Relaxed structures from a DFT study of P on Al's site in AlN (P63mc)

They can include metastable forms and reference structures, such as a clean host or a free molecule. Learned potentials proposed many of the starting structures, and made any amorphous part.

A periodic cell (Al79N80P, charge +2), relaxed in HSE06:
160
Lattice="-12.419 0 0 6.2095 -5.3776 9.9362 -1.5524 13.4439 0" pbc="T T T"
Al -12.458 1.786 0.014
Al -9.276 1.787 0.014
Al -6.199 1.803 0.003
Al -3.117 1.8 0.002
Al -10.866 4.479 0.005
Al -7.767 4.48 0
Al -4.657 4.489 0.005
Al -1.551 4.475 0.002
Al -12.419 7.154 0.001
Al -6.213 7.171 0.005
Al -3.098 7.174 0.001
Al -10.892 9.83 0.015
Al -1.528 9.829 0.015
Al -7.764 9.859 0.005
Al -4.657 9.857 0.004
P -12.419 12.548 0.007
Al -9.298 12.585 0.013
Al -3.122 12.584 0.013
N -10.867 -0.896 1.696
N -7.768 -0.893 1.889
N -4.657 -0.897 1.892
N -1.547 -0.893 1.889
N -9.316 1.785 1.89
N -6.211 1.793 1.898
N -3.104 1.791 1.896
N 0 1.784 1.889
N -10.867 4.478 1.9
N -7.766 4.478 1.897
N -4.657 4.481 1.901
N -1.55 4.478 1.897
N -9.319 7.174 1.896
N -6.211 7.171 1.905
N -3.1 7.174 1.898
N 0 7.17 1.897
N -10.873 9.864 1.892
N -7.766 9.862 1.899
N -4.654 9.861 1.899
N -1.547 9.864 1.892
Al -10.867 0.936 2.475
Al -7.753 0.903 2.496
Al -4.657 0.898 2.487
Al -1.562 0.902 2.496
Al -9.314 3.592 2.489
Al -6.209 3.589 2.488
Al -3.106 3.587 2.488
Al -0.002 3.592 2.488
Al -10.867 6.273 2.487
Al -7.767 6.273 2.479
Al -4.654 6.274 2.48
Al -1.552 6.271 2.487
Al -9.309 8.958 2.489
Al -6.21 8.965 2.482
Al -3.111 8.958 2.489
Al -0.001 8.951 2.495
Al -10.834 11.634 2.474
Al -7.755 11.65 2.487
Al -4.665 11.649 2.487
Al -1.587 11.634 2.475
N -9.332 -1.781 4.349
N 0.016 -1.78 4.35
N 1.552 0.878 4.35
N -6.215 -1.791 4.382
N -3.101 -1.791 4.383
N -7.764 0.896 4.382
N -4.657 0.896 4.382
N -1.553 0.896 4.382
N -9.315 3.58 4.385
N -6.211 3.587 4.39
N -3.106 3.585 4.387
N 0.001 3.579 4.381
N -7.769 6.272 4.383
N -4.652 6.275 4.384
N -1.552 6.274 4.388
N 1.552 6.274 4.388
N -9.318 8.967 4.388
N -6.211 8.97 4.383
N -3.102 8.968 4.388
N -0.001 8.963 4.382
Al -6.211 7.17 4.925
Al -7.764 -0.893 4.967
Al -4.658 -0.893 4.968
Al -1.551 -0.892 4.968
Al 1.552 -0.894 4.985
Al -9.314 1.789 4.969
Al -6.208 1.792 4.969
Al -3.107 1.794 4.972
Al -0.002 1.79 4.968
Al -7.764 4.479 4.966
Al -4.656 4.481 4.965
Al -1.551 4.478 4.969
Al 1.55 4.479 4.969
Al -9.318 7.17 4.967
Al -3.102 7.17 4.966
Al -0.001 7.168 4.972
Al -7.763 9.862 4.966
Al -4.657 9.862 4.966
Al -1.548 9.863 4.965
Al 1.547 9.863 4.964
N -6.21 7.17 6.83
N -6.201 -3.594 6.883
N -3.114 -3.594 6.883
N 0 -3.578 6.86
N 3.104 -3.579 6.86
N -7.763 -0.903 6.863
N -4.658 -0.898 6.866
N -1.552 -0.901 6.864
N 1.553 -0.894 6.868
N -6.211 1.792 6.867
N -3.106 1.796 6.871
N 0.003 1.789 6.863
N 3.103 1.793 6.865
N -7.76 4.494 6.884
N -4.661 4.495 6.884
N -1.552 4.481 6.868
N 1.552 4.481 6.868
N -9.304 7.168 6.885
N -3.116 7.168 6.885
N 0 7.171 6.873
Al -6.207 -1.791 7.447
Al -3.108 -1.791 7.447
Al -7.763 0.893 7.449
Al -6.21 3.576 7.445
Al -3.102 3.588 7.448
Al 3.101 3.586 7.447
Al -7.742 6.286 7.394
Al -4.678 6.287 7.394
Al -1.552 6.269 7.447
Al 1.551 6.269 7.447
Al -6.21 8.939 7.394
Al -3.097 8.969 7.443
Al -0.001 8.966 7.448
Al 3.096 8.969 7.443
Al 0 -1.788 7.459
Al 3.103 -1.79 7.459
Al -4.657 0.895 7.451
Al -1.553 0.897 7.451
Al 1.552 0.9 7.461
Al 0 3.582 7.451
N -1.55 -4.479 9.344
N 1.551 -4.483 9.346
N 4.653 -4.48 9.343
N -6.195 -1.824 9.349
N -3.121 -1.824 9.349
N -4.657 0.891 9.35
N 4.66 0.891 9.348
N -6.21 3.583 9.346
N 3.125 3.615 9.35
N -4.658 -4.68 9.399
N -0.002 -1.788 9.352
N 3.105 -1.792 9.352
N -1.56 0.899 9.351
N 1.555 0.907 9.355
N -3.125 3.616 9.351
N -0.002 3.591 9.353
N -1.581 6.277 9.35
N 1.579 6.275 9.35
N -7.591 6.374 9.4
N -4.829 6.375 9.4
Al -3.111 1.798 9.935
Al -0.001 7.171 9.932

A periodic cell (Al79N80P), relaxed in HSE06:
160
Lattice="-12.419 0 0 6.2095 -5.3776 9.9362 -1.5524 13.4439 0" pbc="T T T"
Al -12.412 1.755 0.021
Al -9.322 1.756 0.019
Al -10.868 4.474 0.015
Al -12.415 7.176 0.012
Al -9.329 7.185 0.005
Al -10.895 9.881 0.011
Al -7.772 9.868 0.008
Al -4.65 9.869 0.009
Al -1.521 9.881 0.015
Al -6.21 12.544 0.005
Al -9.343 12.56 0.014
Al -3.076 12.558 0.016
N -7.791 -0.908 1.9
N -4.657 -0.902 1.896
N -1.524 -0.909 1.901
N -9.341 1.771 1.905
N -6.222 1.78 1.896
N -3.092 1.781 1.899
N 0.025 1.772 1.907
N -10.869 4.482 1.908
N -7.769 4.471 1.886
N -4.655 4.473 1.882
N -1.546 4.476 1.891
N -9.325 7.181 1.897
N -6.209 7.172 1.893
N -3.098 7.178 1.885
N 0.003 7.189 1.906
N -10.874 9.893 1.898
N -7.769 9.865 1.9
N -4.652 9.865 1.901
N -1.543 9.892 1.901
Al -7.779 0.886 2.502
Al -4.657 0.895 2.48
Al -1.536 0.886 2.504
Al -9.318 3.576 2.487
Al -6.211 3.578 2.467
Al -3.1 3.579 2.473
Al 0.001 3.577 2.492
Al -10.871 6.277 2.49
Al -7.769 6.27 2.457
Al -4.649 6.269 2.457
Al -1.548 6.274 2.473
Al -9.325 8.973 2.486
Al -6.21 8.97 2.47
Al -3.095 8.969 2.479
Al 0.001 8.985 2.506
Al -7.77 11.658 2.49
Al -4.65 11.658 2.491
Al -10.867 0.909 2.637
Al -10.859 11.649 2.63
Al -1.563 11.647 2.632
N 1.551 -0.894 2.761
N -6.195 -1.784 4.383
N -3.12 -1.783 4.385
N -7.765 0.895 4.401
N -4.656 0.899 4.382
N -1.55 0.896 4.404
N -9.304 3.6 4.383
N -6.208 3.579 4.366
N -3.103 3.583 4.374
N -0.015 3.602 4.389
N -7.764 6.269 4.356
N -4.651 6.263 4.356
N -1.552 6.276 4.374
N 1.548 6.271 4.385
N -9.31 8.944 4.379
N -3.11 8.945 4.375
N -6.209 8.975 4.365
N 0 8.964 4.403
N -9.2 -1.859 4.523
N -0.115 -1.859 4.525
N 1.552 1.031 4.529
Al 1.552 -0.896 4.763
Al -7.754 4.481 4.945
Al -4.658 4.471 4.94
Al -9.314 7.162 4.949
Al -6.208 7.172 4.892
Al -3.105 7.165 4.945
Al -7.77 9.866 4.949
Al -4.649 9.867 4.948
Al -7.729 -0.896 5.027
Al -4.658 -0.892 4.973
Al -1.586 -0.894 5.028
Al -9.296 1.824 5.027
Al -6.209 1.791 4.967
Al -3.106 1.794 4.972
Al -0.019 1.825 5.028
Al -1.559 4.49 4.967
Al 1.551 4.476 4.969
Al -0.002 7.167 4.972
Al -1.57 9.828 5.023
Al 1.569 9.828 5.024
N 1.553 -0.896 6.822
N -7.753 4.483 6.848
N -4.661 4.48 6.842
N -6.208 7.17 6.773
N -3.107 7.169 6.848
N -6.212 -3.588 6.852
N -3.102 -3.587 6.851
N -0.002 -3.616 6.911
N 3.107 -3.617 6.912
N -7.735 -0.887 6.915
N -4.658 -0.898 6.875
N -1.58 -0.885 6.918
N -6.203 1.797 6.869
N -3.113 1.801 6.875
N -0.025 1.809 6.916
N 3.132 1.811 6.916
N -1.559 4.487 6.87
N 1.555 4.48 6.872
N -9.31 7.166 6.852
N -0.001 7.158 6.877
Al -4.673 6.28 7.346
Al -6.209 8.945 7.349
Al 0.014 -1.786 7.413
Al 3.091 -1.787 7.414
Al 1.553 0.883 7.412
Al -6.207 3.586 7.441
Al -3.112 3.593 7.447
Al -7.742 6.282 7.352
Al 1.559 6.272 7.449
Al -6.2 -1.802 7.467
Al -3.115 -1.802 7.466
Al -7.747 0.901 7.478
Al -4.658 0.895 7.457
Al -1.567 0.905 7.48
Al -0.004 3.597 7.468
Al 3.114 3.6 7.462
Al -1.561 6.275 7.45
Al 0 8.949 7.478
Al -3.112 8.956 7.457
Al 3.112 8.954 7.458
N -4.657 -4.627 9.262
N -0.003 -1.795 9.337
N 3.109 -1.798 9.338
N 1.557 0.905 9.339
N -6.208 3.596 9.345
N -7.637 6.344 9.262
N -4.776 6.342 9.255
N -1.569 -4.491 9.355
N 1.552 -4.49 9.37
N 4.674 -4.492 9.357
N -6.188 -1.835 9.364
N -3.128 -1.834 9.364
N -4.661 0.892 9.357
N -1.57 0.902 9.374
N 4.672 0.895 9.371
N -3.131 3.619 9.351
N -0.002 3.604 9.366
N 3.131 3.627 9.361
N -1.584 6.282 9.353
N 1.583 6.282 9.353
Al -0.005 -3.585 9.93
Al 3.11 -3.586 9.932
Al -1.559 -0.911 9.923
Al 1.555 -0.897 9.912
Al 4.662 -0.912 9.927
Al 0.003 1.794 9.925
Al 3.112 1.802 9.922
P -6.205 7.167 9.894

A periodic cell (Al79N80P, charge -2), relaxed in HSE06:
160
Lattice="-12.419 0 0 6.2095 -5.3776 9.9362 -1.5524 13.4439 0" pbc="T T T"
Al -10.887 4.447 0.011
Al -9.31 7.138 0.011
Al -12.409 7.178 0.004
Al -4.633 9.895 0.004
Al -6.167 12.556 0.015
Al -12.446 1.697 0.059
Al -3.017 12.622 0.057
P -12.903 12.846 0.166
N -7.771 -0.903 1.906
N -4.659 -0.888 1.912
N -9.355 1.766 1.897
N -6.228 1.783 1.895
N -3.11 1.796 1.901
N -10.876 4.483 1.91
N -7.772 4.464 1.886
N -4.662 4.479 1.877
N -1.562 4.495 1.893
N -9.316 7.158 1.905
N -6.209 7.168 1.884
N -3.102 7.185 1.878
N 0.002 7.187 1.901
N -10.864 9.867 1.902
N -7.763 9.861 1.899
N -4.657 9.869 1.902
N -1.543 9.905 1.889
N -1.578 -0.898 1.961
N -0.015 1.825 1.965
Al -7.789 0.88 2.488
Al -4.665 0.9 2.486
Al -1.555 0.899 2.523
Al -9.329 3.568 2.478
Al -6.215 3.576 2.462
Al -3.106 3.588 2.475
Al -0.016 3.605 2.51
Al -10.872 6.276 2.486
Al -7.761 6.262 2.464
Al -4.651 6.275 2.454
Al -1.552 6.286 2.471
Al -9.32 8.963 2.471
Al -6.209 8.965 2.467
Al -3.092 8.983 2.463
Al 0.003 8.992 2.488
Al -7.769 11.66 2.481
Al -4.672 11.658 2.507
Al -10.901 0.914 2.617
Al -10.857 11.646 2.565
Al -1.583 11.668 2.618
N 1.554 -0.898 2.742
N -4.647 6.263 4.342
N -6.194 -1.786 4.378
N -3.133 -1.787 4.4
N -7.77 0.898 4.396
N -4.662 0.901 4.39
N -1.563 0.904 4.423
N -9.31 3.601 4.378
N -6.211 3.576 4.354
N -3.101 3.586 4.37
N -0.018 3.621 4.41
N -7.752 6.266 4.359
N -1.549 6.28 4.365
N 1.55 6.274 4.379
N -9.308 8.941 4.364
N -6.207 8.963 4.363
N -3.109 8.953 4.354
N -0.006 8.964 4.39
N -9.202 -1.857 4.491
N -0.115 -1.852 4.517
N 1.543 1.028 4.519
Al 1.557 -0.9 4.744
Al -7.753 4.478 4.944
Al -4.659 4.473 4.94
Al -9.308 7.164 4.944
Al -6.192 7.163 4.928
Al -3.102 7.172 4.941
Al -7.77 9.861 4.941
Al -4.649 9.861 4.947
Al -7.733 -0.901 5.01
Al -4.667 -0.895 4.984
Al -1.592 -0.894 5.023
Al -9.303 1.823 5.017
Al -6.215 1.794 4.97
Al -3.114 1.803 4.986
Al -0.024 1.833 5.024
Al -1.567 4.502 4.984
Al 1.553 4.488 4.98
Al 0 7.17 4.976
Al -1.572 9.83 5.013
Al 1.568 9.832 4.997
N -6.22 -3.589 6.826
N -3.092 -3.584 6.836
N 1.55 -0.892 6.813
N -7.752 4.473 6.834
N -4.661 4.451 6.807
N -9.304 7.175 6.828
N -6.179 7.157 6.804
N -3.079 7.186 6.809
N -0.003 -3.611 6.901
N 3.095 -3.606 6.882
N -7.74 -0.89 6.904
N -4.666 -0.905 6.884
N -1.58 -0.886 6.913
N -6.206 1.792 6.869
N -3.116 1.797 6.88
N -0.025 1.816 6.914
N 3.128 1.812 6.908
N -1.562 4.492 6.882
N 1.562 4.491 6.881
N 0.011 7.161 6.873
Al 0.012 -1.788 7.407
Al 3.087 -1.786 7.406
Al 1.551 0.885 7.407
Al -6.196 3.593 7.444
Al -7.734 6.279 7.369
Al -4.616 6.251 7.439
Al -6.204 8.948 7.361
Al 3.101 8.962 7.446
Al -6.211 -1.821 7.486
Al -3.117 -1.809 7.468
Al -7.75 0.898 7.474
Al -4.661 0.89 7.464
Al -1.567 0.903 7.478
Al -3.119 3.599 7.479
Al -0.001 3.608 7.474
Al 3.121 3.604 7.467
Al -1.563 6.286 7.479
Al 1.578 6.292 7.476
Al -3.114 8.943 7.457
Al -0.001 8.95 7.472
N -4.691 -4.442 9.213
N -4.353 6.096 9.19
N -7.783 6.288 9.223
N 4.601 -4.445 9.321
N -0.002 -1.801 9.333
N 3.093 -1.778 9.331
N 1.559 0.906 9.332
N -6.189 3.584 9.343
N -1.561 -4.5 9.353
N 1.544 -4.476 9.366
N -6.223 -1.833 9.38
N -3.122 -1.831 9.365
N -4.661 0.87 9.362
N -1.548 0.874 9.37
N 4.669 0.899 9.365
N -3.07 3.518 9.369
N 0.022 3.601 9.366
N 3.136 3.618 9.361
N -1.476 6.285 9.369
N 1.607 6.31 9.374
Al -3.128 -3.647 9.929
Al -0.016 -3.596 9.926
Al 3.086 -3.564 9.926
Al -1.559 -0.926 9.92
Al 1.546 -0.891 9.907
Al 4.655 -0.907 9.927
Al 0.006 1.797 9.918
Al 3.113 1.809 9.915
Al -4.618 4.498 9.925
Al -1.553 4.491 9.931
Al 4.709 4.528 9.924
Al -3.103 7.128 9.928

A periodic cell (Al79N80P, charge +2), relaxed in DD-r2SCAN (23.6% exact exchange):
160
Lattice="-12.3744 0 0 6.1872 -5.3583 9.9012 -1.5468 13.3956 0" pbc="T T T"
Al -12.414 1.779 0.014
Al -9.243 1.78 0.014
Al -6.176 1.796 0.003
Al -3.106 1.793 0.002
Al -10.827 4.462 0.005
Al -7.739 4.464 0
Al -4.64 4.472 0.005
Al -1.546 4.459 0.001
Al -12.374 7.128 0.001
Al -6.19 7.145 0.005
Al -3.088 7.147 0.001
Al -10.853 9.794 0.015
Al -7.736 9.823 0.004
Al -4.64 9.821 0.004
Al -1.523 9.793 0.015
P -12.375 12.503 0.007
Al -9.265 12.539 0.013
Al -3.111 12.538 0.013
N -10.828 -0.893 1.69
N -7.74 -0.89 1.882
N -4.641 -0.894 1.885
N -1.541 -0.891 1.882
N -9.283 1.778 1.883
N -6.189 1.786 1.891
N -3.092 1.784 1.889
N 0.001 1.777 1.882
N -10.828 4.461 1.893
N -7.738 4.461 1.89
N -4.64 4.465 1.894
N -1.545 4.461 1.89
N -9.285 7.148 1.889
N -6.189 7.145 1.898
N -3.089 7.148 1.89
N 0 7.144 1.89
N -10.834 9.828 1.885
N -7.738 9.826 1.892
N -4.637 9.825 1.892
N -1.541 9.828 1.885
Al -10.828 0.932 2.467
Al -7.725 0.899 2.487
Al -4.641 0.894 2.478
Al -1.557 0.899 2.487
Al -9.28 3.579 2.48
Al -6.187 3.575 2.478
Al -3.095 3.573 2.479
Al -0.002 3.578 2.479
Al -10.828 6.25 2.478
Al -7.739 6.249 2.47
Al -1.547 6.248 2.478
Al -4.637 6.251 2.471
Al -9.276 8.925 2.48
Al -6.188 8.932 2.473
Al -3.099 8.925 2.48
Al -0.001 8.918 2.486
Al -10.794 11.591 2.466
Al -7.727 11.607 2.478
Al -4.648 11.607 2.478
Al -1.581 11.591 2.466
N -9.298 -1.775 4.334
N 0.016 -1.775 4.334
N 1.546 0.874 4.334
N -6.192 -1.785 4.366
N -3.09 -1.785 4.367
N -7.736 0.892 4.366
N -4.641 0.892 4.366
N -1.547 0.892 4.366
N -9.282 3.566 4.369
N -6.189 3.574 4.374
N -3.095 3.572 4.371
N 0.001 3.565 4.365
N -7.741 6.249 4.367
N -4.636 6.252 4.368
N -1.547 6.251 4.372
N 1.546 6.251 4.372
N -9.285 8.934 4.372
N -6.188 8.937 4.367
N -3.091 8.935 4.372
N -0.001 8.931 4.366
Al -7.736 -0.891 4.949
Al -7.736 4.463 4.949
Al -4.639 4.465 4.948
Al -9.285 7.144 4.949
Al -6.188 7.144 4.908
Al -3.09 7.144 4.949
Al -7.735 9.826 4.948
Al -4.64 9.826 4.948
Al -1.542 9.827 4.947
Al 1.541 9.826 4.947
Al -4.641 -0.89 4.951
Al -1.546 -0.89 4.95
Al 1.546 -0.891 4.967
Al -9.281 1.782 4.951
Al -6.185 1.785 4.951
Al -3.096 1.787 4.954
Al -0.002 1.783 4.951
Al -1.546 4.462 4.951
Al 1.544 4.462 4.951
Al -0.001 7.141 4.954
N 0 -3.566 6.836
N 3.093 -3.567 6.835
N -7.735 -0.9 6.838
N -4.641 -0.896 6.841
N -1.547 -0.898 6.84
N 1.547 -0.891 6.843
N -6.188 1.785 6.842
N -3.095 1.789 6.846
N 0.003 1.782 6.838
N 3.092 1.786 6.841
N -1.547 4.464 6.844
N 1.547 4.464 6.843
N -6.188 7.144 6.806
N 0 7.144 6.849
N -6.179 -3.582 6.858
N -3.103 -3.582 6.858
N -7.732 4.477 6.86
N -4.644 4.478 6.86
N -9.27 7.142 6.86
N -3.105 7.142 6.86
Al -6.185 -1.786 7.421
Al -3.097 -1.785 7.421
Al 0 -1.782 7.432
Al 3.092 -1.784 7.432
Al -7.735 0.889 7.423
Al -4.64 0.891 7.424
Al -1.547 0.893 7.425
Al 1.546 0.896 7.434
Al -6.188 3.563 7.418
Al -3.092 3.574 7.421
Al 0 3.569 7.424
Al 3.09 3.573 7.421
Al -1.547 6.246 7.42
Al 1.546 6.246 7.421
Al -7.714 6.263 7.368
Al -4.661 6.263 7.367
Al -6.188 8.906 7.368
Al -3.086 8.937 7.417
Al -0.001 8.934 7.422
Al 3.085 8.936 7.417
N -1.545 -4.464 9.311
N 1.545 -4.467 9.313
N 4.637 -4.465 9.31
N -6.173 -1.818 9.316
N -3.109 -1.818 9.316
N -0.002 -1.782 9.319
N 3.093 -1.786 9.318
N -4.641 0.887 9.317
N -1.555 0.895 9.318
N 1.549 0.903 9.322
N 4.643 0.887 9.315
N -6.188 3.57 9.314
N -3.114 3.603 9.318
N -0.002 3.577 9.319
N 3.113 3.601 9.317
N -1.575 6.254 9.317
N 1.574 6.252 9.317
N -4.641 -4.664 9.366
N -7.563 6.35 9.367
N -4.812 6.351 9.367
Al -3.099 1.79 9.9
Al -0.001 7.145 9.897

A periodic cell (Al79N80P), relaxed in DD-r2SCAN (23.6% exact exchange):
160
Lattice="-12.3744 0 0 6.1872 -5.3583 9.9012 -1.5468 13.3956 0" pbc="T T T"
Al -12.369 1.749 0.023
Al -9.289 1.75 0.021
Al -10.83 4.458 0.017
Al -12.371 7.15 0.014
Al -9.296 7.158 0.007
Al -10.856 9.845 0.013
Al -7.745 9.832 0.01
Al -4.634 9.833 0.011
Al -1.517 9.845 0.017
Al -9.309 12.514 0.017
Al -6.188 12.499 0.007
Al -3.066 12.513 0.018
N -7.764 -0.905 1.895
N -4.641 -0.899 1.891
N -1.519 -0.906 1.897
N -9.308 1.764 1.9
N -6.2 1.773 1.891
N -3.081 1.775 1.894
N 0.024 1.765 1.902
N -10.831 4.466 1.903
N -7.742 4.454 1.881
N -4.639 4.457 1.878
N -1.541 4.459 1.887
N -6.187 7.146 1.888
N -9.292 7.155 1.892
N -3.088 7.152 1.88
N 0.002 7.163 1.901
N -7.742 9.829 1.895
N -4.636 9.83 1.896
N -10.836 9.858 1.893
N -1.538 9.857 1.896
Al -4.633 6.247 2.45
Al -7.752 0.883 2.495
Al -4.641 0.892 2.474
Al -1.531 0.882 2.498
Al -9.286 3.562 2.48
Al -6.19 3.565 2.46
Al -3.089 3.566 2.467
Al 0 3.564 2.486
Al -7.742 6.247 2.451
Al -10.833 6.254 2.483
Al -1.543 6.252 2.466
Al -9.292 8.94 2.479
Al -6.188 8.938 2.463
Al -3.085 8.937 2.473
Al 0 8.953 2.499
Al -7.743 11.616 2.483
Al -4.634 11.616 2.484
Al -10.829 0.904 2.631
Al -10.822 11.607 2.624
Al -1.557 11.606 2.626
N 1.544 -0.891 2.757
N -7.737 6.246 4.343
N -4.635 6.24 4.342
N -6.174 -1.777 4.37
N -3.109 -1.777 4.371
N -7.738 0.892 4.387
N -4.64 0.896 4.369
N -1.545 0.892 4.39
N -9.271 3.587 4.369
N -6.187 3.566 4.353
N -3.092 3.57 4.361
N -0.015 3.589 4.376
N 1.542 6.248 4.371
N -1.547 6.253 4.36
N -9.277 8.912 4.365
N -6.188 8.942 4.352
N -3.1 8.913 4.361
N -0.001 8.932 4.389
N -9.167 -1.853 4.51
N -0.117 -1.853 4.512
N 1.546 1.028 4.516
Al 1.545 -0.893 4.748
Al -7.727 4.465 4.93
Al -4.642 4.455 4.924
Al -9.282 7.136 4.933
Al -6.186 7.146 4.876
Al -3.095 7.139 4.929
Al -7.743 9.83 4.933
Al -4.633 9.831 4.932
Al -7.703 -0.893 5.011
Al -4.642 -0.89 4.958
Al -1.581 -0.891 5.013
Al -9.263 1.817 5.011
Al -6.187 1.785 4.952
Al -3.095 1.787 4.956
Al -0.02 1.818 5.013
Al -1.554 4.473 4.951
Al 1.545 4.46 4.954
Al -0.002 7.141 4.957
Al -1.565 9.792 5.007
Al 1.563 9.793 5.009
N -6.191 -3.575 6.83
N -3.091 -3.574 6.829
N 1.547 -0.893 6.802
N -6.181 1.791 6.847
N -7.726 4.467 6.825
N -4.645 4.464 6.82
N -1.554 4.471 6.847
N -9.278 7.14 6.829
N -6.186 7.144 6.75
N -3.097 7.143 6.825
N -0.003 -3.603 6.888
N 3.096 -3.604 6.889
N -7.708 -0.884 6.893
N -4.642 -0.895 6.853
N -1.575 -0.882 6.895
N -3.103 1.794 6.853
N -0.026 1.803 6.894
N 3.12 1.805 6.894
N 1.549 4.464 6.85
N -0.002 7.132 6.854
Al -7.716 6.259 7.326
Al -4.657 6.257 7.321
Al -6.187 8.913 7.323
Al -6.179 -1.796 7.442
Al -3.105 -1.795 7.442
Al 0.013 -1.779 7.389
Al 3.08 -1.781 7.39
Al -4.643 0.891 7.433
Al 1.547 0.88 7.388
Al -6.186 3.573 7.417
Al -3.102 3.58 7.423
Al -0.005 3.584 7.444
Al 3.102 3.587 7.438
Al 1.553 6.25 7.424
Al -1.556 6.253 7.426
Al -3.102 8.923 7.433
Al 3.1 8.922 7.434
Al -7.72 0.898 7.454
Al -1.562 0.901 7.456
Al -0.001 8.917 7.454
N -4.641 -4.609 9.229
N -7.612 6.32 9.229
N -4.759 6.318 9.223
N -1.565 -4.476 9.324
N 1.546 -4.475 9.339
N 4.657 -4.477 9.326
N -6.167 -1.829 9.333
N -3.118 -1.828 9.332
N -0.004 -1.789 9.307
N 3.097 -1.792 9.307
N -4.645 0.889 9.326
N -1.565 0.899 9.342
N 1.551 0.902 9.308
N 4.655 0.892 9.339
N -6.186 3.584 9.314
N -3.12 3.606 9.32
N -0.003 3.591 9.335
N 3.119 3.613 9.33
N -1.579 6.259 9.322
N 1.576 6.26 9.322
Al -0.006 -3.572 9.897
Al 3.098 -3.573 9.899
Al -1.554 -0.907 9.89
Al 1.549 -0.894 9.879
Al 4.644 -0.909 9.894
Al 0.002 1.787 9.892
Al 3.1 1.795 9.889
P -6.184 7.142 9.855

A periodic cell (Al79N80P, charge -2), relaxed in DD-r2SCAN (23.6% exact exchange):
160
Lattice="-12.3744 0 0 6.1872 -5.3583 9.9012 -1.5468 13.3956 0" pbc="T T T"
Al -10.849 4.43 0.01
Al -9.278 7.112 0.01
Al -12.366 7.152 0.004
Al -4.617 9.859 0.004
Al -6.147 12.511 0.015
Al -12.404 1.689 0.058
Al -3.007 12.578 0.056
P -12.864 12.803 0.156
N -7.745 -0.9 1.899
N -4.643 -0.886 1.905
N -9.323 1.759 1.89
N -6.207 1.776 1.888
N -3.1 1.79 1.894
N -7.746 4.448 1.879
N -10.839 4.466 1.902
N -4.647 4.463 1.87
N -1.557 4.478 1.886
N -9.284 7.132 1.897
N -6.188 7.142 1.876
N -3.091 7.159 1.871
N 0 7.161 1.893
N -10.827 9.832 1.895
N -7.736 9.826 1.892
N -4.641 9.833 1.894
N -1.538 9.87 1.882
N -1.573 -0.894 1.954
N -0.017 1.818 1.958
Al -4.635 6.252 2.445
Al -7.763 0.876 2.479
Al -4.65 0.897 2.477
Al -1.551 0.895 2.515
Al -9.297 3.555 2.469
Al -6.194 3.562 2.453
Al -3.096 3.575 2.465
Al -0.017 3.591 2.5
Al -7.734 6.239 2.455
Al -10.835 6.253 2.477
Al -1.548 6.263 2.461
Al -9.288 8.931 2.462
Al -6.188 8.933 2.458
Al -3.083 8.95 2.454
Al 0.001 8.96 2.479
Al -7.742 11.618 2.472
Al -4.656 11.617 2.497
Al -10.862 0.91 2.61
Al -10.82 11.605 2.558
Al -1.577 11.625 2.61
N 1.546 -0.895 2.734
N -6.19 3.563 4.338
N -7.725 6.243 4.343
N -4.631 6.241 4.326
N -1.544 6.257 4.349
N -9.276 8.909 4.347
N -6.186 8.93 4.347
N -3.099 8.92 4.338
N -6.173 -1.78 4.362
N -3.123 -1.78 4.384
N -7.743 0.895 4.38
N -4.646 0.897 4.374
N -1.558 0.901 4.407
N -9.278 3.588 4.362
N -3.091 3.573 4.353
N -0.019 3.608 4.394
N 1.543 6.251 4.362
N -0.007 8.931 4.374
N -9.169 -1.851 4.476
N -0.117 -1.846 4.502
N 1.537 1.025 4.504
Al 1.55 -0.897 4.725
Al -7.727 4.461 4.926
Al -4.644 4.457 4.922
Al -9.276 7.138 4.926
Al -6.171 7.137 4.909
Al -3.092 7.145 4.923
Al -7.744 9.826 4.922
Al -4.633 9.826 4.929
Al -7.707 -0.898 4.992
Al -4.651 -0.893 4.965
Al -1.588 -0.892 5.006
Al -9.271 1.816 4.999
Al -6.194 1.787 4.951
Al -3.105 1.796 4.968
Al -0.025 1.826 5.006
Al -1.562 4.485 4.965
Al 1.546 4.472 4.962
Al -0.001 7.144 4.957
Al -1.568 9.795 4.995
Al 1.561 9.797 4.979
N -6.199 -3.577 6.8
N -3.082 -3.571 6.81
N 1.543 -0.889 6.79
N -6.185 1.785 6.844
N -4.645 4.434 6.782
N -7.725 4.456 6.808
N -9.272 7.149 6.803
N -6.158 7.131 6.778
N 0.01 7.135 6.848
N -3.069 7.159 6.784
N -0.004 -3.599 6.876
N 3.083 -3.593 6.857
N -7.713 -0.887 6.879
N -4.651 -0.902 6.859
N -1.576 -0.883 6.888
N -3.106 1.789 6.855
N -0.026 1.809 6.89
N 3.116 1.805 6.883
N -1.557 4.475 6.857
N 1.555 4.475 6.856
Al -7.708 6.256 7.34
Al -6.183 8.915 7.332
Al -3.107 -1.803 7.441
Al 0.01 -1.782 7.381
Al 3.074 -1.78 7.379
Al -7.723 0.895 7.447
Al -4.645 0.886 7.437
Al 1.545 0.882 7.381
Al -6.175 3.579 7.417
Al -0.002 3.594 7.447
Al 3.108 3.591 7.44
Al -4.6 6.228 7.412
Al 1.572 6.269 7.449
Al -3.104 8.911 7.43
Al -0.002 8.918 7.445
Al 3.088 8.93 7.418
Al -6.19 -1.815 7.458
Al -1.562 0.899 7.451
Al -3.109 3.585 7.451
Al -1.557 6.263 7.451
N -4.676 -4.423 9.176
N -4.335 6.072 9.154
N -7.759 6.263 9.186
N -1.558 -4.484 9.319
N 1.537 -4.46 9.332
N 4.582 -4.429 9.287
N -6.202 -1.827 9.346
N -3.112 -1.825 9.331
N -0.003 -1.795 9.3
N 3.081 -1.772 9.298
N -4.645 0.867 9.329
N -1.544 0.87 9.336
N 1.552 0.902 9.299
N 4.651 0.896 9.331
N -3.06 3.505 9.335
N -6.168 3.572 9.309
N 0.021 3.588 9.333
N 3.124 3.604 9.327
N -1.472 6.262 9.334
N 1.599 6.287 9.34
Al -3.118 -3.634 9.894
Al -0.018 -3.583 9.89
Al 3.073 -3.552 9.891
Al -1.554 -0.923 9.885
Al 1.539 -0.888 9.872
Al 4.637 -0.904 9.892
Al 0.005 1.79 9.882
Al 3.1 1.802 9.88
Al -4.603 4.482 9.889
Al -1.548 4.474 9.896
Al 4.691 4.511 9.888
Al -3.093 7.102 9.892
